Relaxed structures: R-3m RbTmS2(10-14) on P63/mmc MoSe2(0001)

3 cells of RbTmS2(10-14) on 11 of MoSe2(0001), with [20-2-1] along [5-4-10]; the film is strained by +1.9% and −3.5% in the plane and +0.6% along its normal. The learned potential PET-MAD placed the film on the substrate, for up to three pairs of terminations. DFT then relaxed up to 6 Å on each side of the interface, with the rest of the substrate held and the rest of the film rigid, and the same atoms of each slab alone.

The interface (44 Mo, 21 Rb, 42 S, 88 Se and 21 Tm atoms), relaxed in r2SCAN+rVV10:
216
Lattice="-1.655 8.5995 0 -11.5849 -2.8665 0 0 0 60.48" pbc="T T F"
Se -9.925 -1.911 7.824
Se -11.58 0.955 7.824
Se -8.27 0.955 7.824
Se -4.96 0.955 7.824
Se -1.65 0.955 7.824
Se -9.925 3.822 7.824
Se -6.615 3.822 7.824
Se -3.305 3.822 7.824
Se -8.27 6.688 7.824
Se -4.96 6.688 7.824
Se -1.65 6.688 7.824
Mo -11.582 -0.956 9.479
Mo -8.272 -0.956 9.479
Mo -4.962 -0.956 9.479
Mo -9.927 1.91 9.479
Mo -6.617 1.91 9.479
Mo -3.307 1.91 9.479
Mo -11.582 4.777 9.479
Mo -8.272 4.777 9.479
Mo -4.962 4.777 9.479
Mo -1.652 4.777 9.479
Mo -3.307 7.643 9.479
Se -9.928 -1.912 11.128
Se -11.582 0.954 11.128
Se -8.273 0.954 11.128
Se -4.963 0.954 11.128
Se -1.653 0.954 11.128
Se -9.928 3.821 11.128
Se -6.617 3.821 11.128
Se -3.308 3.821 11.128
Se -8.273 6.687 11.128
Se -4.963 6.687 11.128
Se -1.653 6.687 11.128
Se -11.585 -0.955 14.413
Se -8.275 -0.956 14.413
Se -4.965 -0.955 14.413
Se -9.93 1.911 14.413
Se -6.62 1.911 14.413
Se -3.31 1.911 14.413
Se -11.585 4.777 14.413
Se -8.275 4.778 14.413
Se -4.965 4.777 14.413
Se -1.655 4.777 14.413
Se -3.31 7.644 14.413
Mo -9.93 -1.911 16.072
Mo -11.585 0.956 16.072
Mo -8.275 0.956 16.072
Mo -4.965 0.956 16.072
Mo -1.655 0.956 16.072
Mo -9.93 3.822 16.072
Mo -6.62 3.822 16.072
Mo -3.31 3.822 16.072
Mo -8.275 6.689 16.072
Mo -4.965 6.689 16.072
Mo -1.655 6.689 16.072
Se -11.585 -0.955 17.731
Se -8.275 -0.956 17.731
Se -4.965 -0.955 17.731
Se -9.93 1.911 17.731
Se -6.62 1.911 17.731
Se -3.31 1.911 17.731
Se -11.585 4.777 17.731
Se -8.275 4.778 17.731
Se -4.965 4.777 17.731
Se -1.655 4.777 17.731
Se -3.31 7.644 17.731
Se -9.93 -1.911 20.976
Se -11.585 0.956 20.976
Se -8.275 0.956 20.976
Se -4.965 0.956 20.976
Se -1.655 0.956 20.976
Se -9.93 3.822 20.976
Se -6.62 3.822 20.976
Se -3.31 3.822 20.976
Se -8.275 6.689 20.976
Se -4.965 6.689 20.976
Se -1.655 6.689 20.976
Mo -11.585 -0.955 22.635
Mo -8.275 -0.956 22.635
Mo -4.965 -0.955 22.635
Mo -9.93 1.911 22.635
Mo -6.62 1.911 22.635
Mo -3.31 1.911 22.635
Mo -11.585 4.777 22.635
Mo -8.275 4.778 22.635
Mo -4.965 4.777 22.635
Mo -1.655 4.777 22.635
Mo -3.31 7.644 22.635
Se -9.93 -1.911 24.294
Se -11.585 0.956 24.294
Se -8.275 0.956 24.294
Se -4.965 0.956 24.294
Se -1.655 0.956 24.294
Se -9.93 3.822 24.294
Se -6.62 3.822 24.294
Se -3.31 3.822 24.294
Se -8.275 6.689 24.294
Se -4.965 6.689 24.294
Se -1.655 6.689 24.294
Se -8.273 -0.958 27.54
Se -9.935 1.91 27.536
Se -11.587 4.78 27.539
Se -8.265 4.788 27.541
Se -11.591 -0.957 27.556
Se -4.955 -0.948 27.559
Se -6.612 1.917 27.553
Se -3.306 1.917 27.574
Se -4.961 4.791 27.567
Se -1.667 4.779 27.558
Se -3.31 7.652 27.565
Mo -9.925 -1.913 29.203
Mo -11.589 0.962 29.203
Mo -8.28 0.955 29.19
Mo -4.966 0.955 29.219
Mo -1.65 0.956 29.229
Mo -9.924 3.827 29.186
Mo -6.624 3.834 29.209
Mo -3.316 3.833 29.229
Mo -8.273 6.694 29.207
Mo -4.963 6.699 29.228
Mo -1.647 6.691 29.209
Se -9.929 1.922 30.846
Se -8.274 -0.954 30.854
Se -4.973 -0.956 30.882
Se -11.563 -0.946 30.864
Se -6.641 1.917 30.852
Se -3.315 1.916 30.88
Se -11.563 4.776 30.858
Se -8.283 4.786 30.863
Se -4.982 4.789 30.888
Se -1.652 4.785 30.878
Se -3.291 7.64 30.882
Rb -9.238 0.415 34.023
Rb -5.358 1.367 34.042
Rb -1.522 2.334 34.027
S -12.413 5.913 34.123
S -8.535 6.85 34.098
S -4.69 7.806 34.118
Tm -10.091 4.731 34.541
Tm -6.223 5.67 34.539
Tm -2.368 6.641 34.548
S -11.615 2.456 34.559
S -7.755 3.397 34.561
S -3.882 4.359 34.576
S -10.089 4.692 37.132
S -6.23 5.643 37.132
S -2.366 6.603 37.138
Rb -10.786 -1.818 37.271
Rb -6.923 -0.863 37.257
Rb -3.062 0.092 37.267
Tm -11.616 2.401 37.279
Tm -7.755 3.355 37.278
Tm -3.893 4.312 37.284
S -9.294 1.135 37.508
S -5.431 2.09 37.51
S -1.568 3.047 37.51
S -11.647 2.509 40.002
S -7.785 3.465 40.002
S -3.924 4.42 40.002
Tm -9.315 1.209 40.246
Tm -5.453 2.164 40.246
Tm -1.591 3.12 40.246
Rb -10.14 5.51 40.246
Rb -6.278 6.465 40.246
Rb -2.416 7.421 40.246
S -10.843 -1.047 40.49
S -6.981 -0.092 40.49
S -3.12 0.864 40.49
S -9.384 1.261 42.969
S -5.522 2.216 42.969
S -1.661 3.172 42.969
Tm -10.913 -0.995 43.213
Tm -7.052 -0.04 43.213
Tm -3.19 0.916 43.213
Rb -11.738 3.305 43.213
Rb -7.877 4.261 43.213
Rb -4.015 5.217 43.213
S -10.235 6.304 43.457
S -6.373 7.259 43.457
S -2.511 8.215 43.457
S -10.982 -0.943 45.936
S -7.121 0.012 45.936
S -3.259 0.968 45.936
Rb -9.475 2.057 46.181
Rb -5.614 3.012 46.181
Rb -1.752 3.968 46.181
Tm -10.305 6.356 46.18
Tm -6.444 7.311 46.18
Tm -2.582 8.267 46.18
S -11.833 4.099 46.425
S -7.972 5.055 46.425
S -4.11 6.011 46.425
S -10.322 6.416 48.983
S -6.46 7.371 48.983
S -2.599 8.327 48.983
Rb -11.028 -0.223 49.231
Rb -7.166 0.733 49.231
Rb -3.304 1.688 49.231
Tm -11.857 4.164 49.205
Tm -7.996 5.119 49.205
Tm -4.134 6.075 49.205
S -9.518 2.785 49.324
S -5.656 3.74 49.324
S -1.794 4.696 49.324
Tm -9.517 2.716 51.972
Tm -5.655 3.671 51.972
S -11.855 4.091 51.976
Tm -1.793 4.627 51.972
S -7.994 5.047 51.976
S -4.132 6.002 51.976
S -11.064 0.564 52.443
S -7.202 1.52 52.443
S -3.34 2.475 52.443
Rb -8.692 -1.526 52.539
Rb -4.83 -0.57 52.539
Rb -0.969 0.385 52.539

The strained slab of R-3m RbTmS2(10-14) alone (21 Rb, 42 S and 21 Tm atoms), relaxed in r2SCAN+rVV10:
84
Lattice="-1.655 8.5995 0 -11.5849 -2.8665 0 0 0 32" pbc="T T F"
Rb -1.526 2.308 6.745
Rb -9.248 0.397 6.753
Rb -5.387 1.351 6.756
S -12.401 5.894 6.869
S -8.539 6.849 6.869
S -4.677 7.804 6.867
S -11.618 2.443 7.342
S -7.756 3.398 7.342
S -3.894 4.353 7.343
Tm -10.09 4.737 7.355
Tm -6.228 5.692 7.354
Tm -2.366 6.647 7.354
S -10.09 4.671 9.936
S -6.228 5.627 9.936
S -2.366 6.582 9.936
Rb -10.786 -1.834 10.04
Rb -6.926 -0.881 10.042
Rb -3.062 0.077 10.04
Tm -11.616 2.373 10.068
Tm -7.754 3.329 10.068
Tm -3.893 4.284 10.068
S -9.293 1.113 10.289
S -5.431 2.068 10.289
S -1.57 3.023 10.289
S -11.643 2.463 12.794
S -7.782 3.419 12.794
S -3.92 4.374 12.794
Tm -9.311 1.162 13.038
Tm -5.449 2.118 13.038
Tm -1.588 3.073 13.038
Rb -10.136 5.463 13.039
Rb -6.274 6.419 13.039
Rb -2.413 7.374 13.039
S -10.839 -1.094 13.283
S -6.977 -0.138 13.283
S -3.116 0.817 13.283
S -9.38 1.214 15.762
S -5.518 2.17 15.762
S -1.657 3.125 15.762
Tm -10.909 -1.042 16.006
Tm -7.048 -0.086 16.006
Tm -3.186 0.869 16.006
Rb -11.734 3.259 16.006
Rb -7.873 4.215 16.006
Rb -4.011 5.17 16.006
S -10.231 6.257 16.25
S -6.369 7.213 16.25
S -2.508 8.168 16.25
S -10.979 -0.99 18.729
S -7.117 -0.034 18.729
S -3.255 0.921 18.729
Rb -9.471 2.011 18.973
Rb -5.61 2.966 18.973
Rb -1.748 3.922 18.973
Tm -10.301 6.309 18.973
Tm -6.44 7.265 18.973
Tm -2.578 8.22 18.973
S -11.829 4.053 19.217
S -7.968 5.009 19.217
S -4.106 5.964 19.217
S -10.318 6.37 21.776
S -6.457 7.325 21.776
S -2.595 8.281 21.776
Rb -11.024 -0.269 22.024
Rb -7.162 0.687 22.024
Rb -3.301 1.642 22.024
Tm -11.853 4.117 21.997
Tm -7.992 5.073 21.997
Tm -4.13 6.028 21.997
S -9.514 2.738 22.116
S -5.652 3.694 22.116
S -1.79 4.649 22.116
Tm -9.513 2.669 24.765
Tm -5.651 3.625 24.765
S -11.851 4.045 24.769
Tm -1.789 4.58 24.765
S -7.99 5 24.769
S -4.128 5.956 24.769
S -11.06 0.518 25.236
S -7.198 1.473 25.236
S -3.337 2.429 25.236
Rb -8.688 -1.572 25.332
Rb -4.826 -0.616 25.332
Rb -0.965 0.339 25.332
